Relaxed crystal structures

LaBiO4 (C2/c), relaxed in HSE06:
{"group": "C2/c", "cell": {"a": 7.441, "b": 11.605, "c": 5.309, "beta": 129.58}, "sites": [["La", "4e", 0, 0.1384, 0.25], ["Bi", "4e", 0, 0.597, 0.25], ["O", "8f", 0.159, 0.29, 0.6614], ["O", "8f", 0.232, 0.4702, 0.2134]]}

LaAlTeO6 (P312), relaxed in HSE06:
{"group": "P312", "cell": {"a": 5.06, "c": 5.231}, "sites": [["La", "1a", 0, 0, 0], ["Al", "1d", "1/3", "2/3", 0.5], ["Te", "1f", "2/3", "1/3", 0.5], ["O", "6l", 0.3756, -0.0003, 0.2963]]}

LaSbSiO6 (P312), relaxed in HSE06:
{"group": "P312", "cell": {"a": 5.004, "c": 5.214}, "sites": [["La", "1a", 0, 0, 0], ["Si", "1d", "1/3", "2/3", 0.5], ["Sb", "1f", "2/3", "1/3", 0.5], ["O", "6l", 0.3642, -0.0253, 0.3001]]}

LaGeAsO6 (P312), relaxed in HSE06:
{"group": "P312", "cell": {"a": 4.925, "c": 5.236}, "sites": [["La", "1a", 0, 0, 0], ["Ge", "1d", "1/3", "2/3", 0.5], ["As", "1f", "2/3", "1/3", 0.5], ["O", "6l", 0.3841, 0.0089, 0.3013]]}

LaPaO4 (R-3m), relaxed in HSE06:
{"group": "R-3m", "cell": {"a": 3.92, "c": 18.887}, "sites": [["La", "3a", 0, 0, 0], ["Pa", "3b", 0, 0, 0.5], ["O", "6c", 0, 0, 0.1345], ["O", "6c", 0, 0, 0.3859]]}

LaAsO4 (I41/amd), relaxed in HSE06:
{"group": "I4_1/amd", "origin": 2, "cell": {"a": 7.402, "c": 6.546}, "sites": [["La", "4a", 0, 0.75, 0.125], ["As", "4b", 0, 0.25, 0.375], ["O", "16h", 0, 0.426, 0.2113]]}

LaAlWO6 (P312), relaxed in HSE06:
{"group": "P312", "cell": {"a": 5.054, "c": 5.185}, "sites": [["La", "1a", 0, 0, 0], ["Al", "1d", "1/3", "2/3", 0.5], ["W", "1f", "2/3", "1/3", 0.5], ["O", "6l", 0.3786, -0.0008, 0.295]]}

LaAlTeO6 (P-6c2), relaxed in HSE06:
{"group": "P-6c2", "cell": {"a": 5.047, "c": 10.491}, "sites": [["La", "2b", 0, 0, 0.25], ["Al", "2c", "1/3", "2/3", 0], ["Te", "2e", "2/3", "1/3", 0], ["O", "12l", 0.3747, -0.0005, 0.1015]]}

LaSbSiO6 (P-6c2), relaxed in HSE06:
{"group": "P-6c2", "cell": {"a": 4.995, "c": 10.445}, "sites": [["La", "2b", 0, 0, 0.25], ["Si", "2c", "1/3", "2/3", 0], ["Sb", "2e", "2/3", "1/3", 0], ["O", "12l", 0.3637, -0.0252, 0.0998]]}

LaSbSiO6 (P-6c2), relaxed in HSEsol:
{"group": "P-6c2", "cell": {"a": 4.965, "c": 10.367}, "sites": [["La", "2b", 0, 0, 0.25], ["Si", "2c", "1/3", "2/3", 0], ["Sb", "2e", "2/3", "1/3", 0], ["O", "12l", 0.3634, -0.0253, 0.1001]]}

LaSbSiO6 (P6322), relaxed in HSE06:
{"group": "P6_322", "cell": {"a": 4.997, "c": 10.433}, "sites": [["La", "2a", 0, 0, 0], ["Si", "2c", "1/3", "2/3", 0.25], ["Sb", "2d", "1/3", "2/3", 0.75], ["O", "12i", 0.3637, -0.0255, 0.1502]]}

LaSbSiO6 (P21/m), relaxed in HSE06:
{"group": "P2_1/m", "cell": {"a": 7.926, "b": 5.928, "c": 5.634, "beta": 96.99}, "sites": [["La", "2e", 0.3322, 0.25, 0.5765], ["Sb", "2a", 0, 0, 0], ["Si", "2e", 0.6567, 0.25, 0.1219], ["O", "2e", 0.5419, 0.25, 0.8718], ["O", "2e", 0.5596, 0.25, 0.3567], ["O", "4f", 0.2136, 0.5275, 0.8475], ["O", "2e", 0.9325, 0.25, 0.7824], ["O", "2e", 0.1026, 0.25, 0.209]]}

LaSbSiO6 (P21/c), relaxed in HSE06:
{"group": "P2_1/c", "cell": {"a": 8.878, "b": 5.946, "c": 10.518, "beta": 117.42}, "sites": [["La", "4e", 0.1595, 0.1184, 0.344], ["Sb", "4e", 0.5035, 0.0451, 0.2359], ["Si", "4e", 0.1546, 0.7988, 0.04], ["O", "4e", 0.0576, 0.6654, 0.6346], ["O", "4e", 0.0354, 0.721, 0.8768], ["O", "4e", 0.2782, 0.5718, 0.0896], ["O", "4e", 0.2828, 0.4849, 0.5592], ["O", "4e", 0.4034, 0.2777, 0.3155], ["O", "4e", 0.4354, 0.685, 0.8373]]}
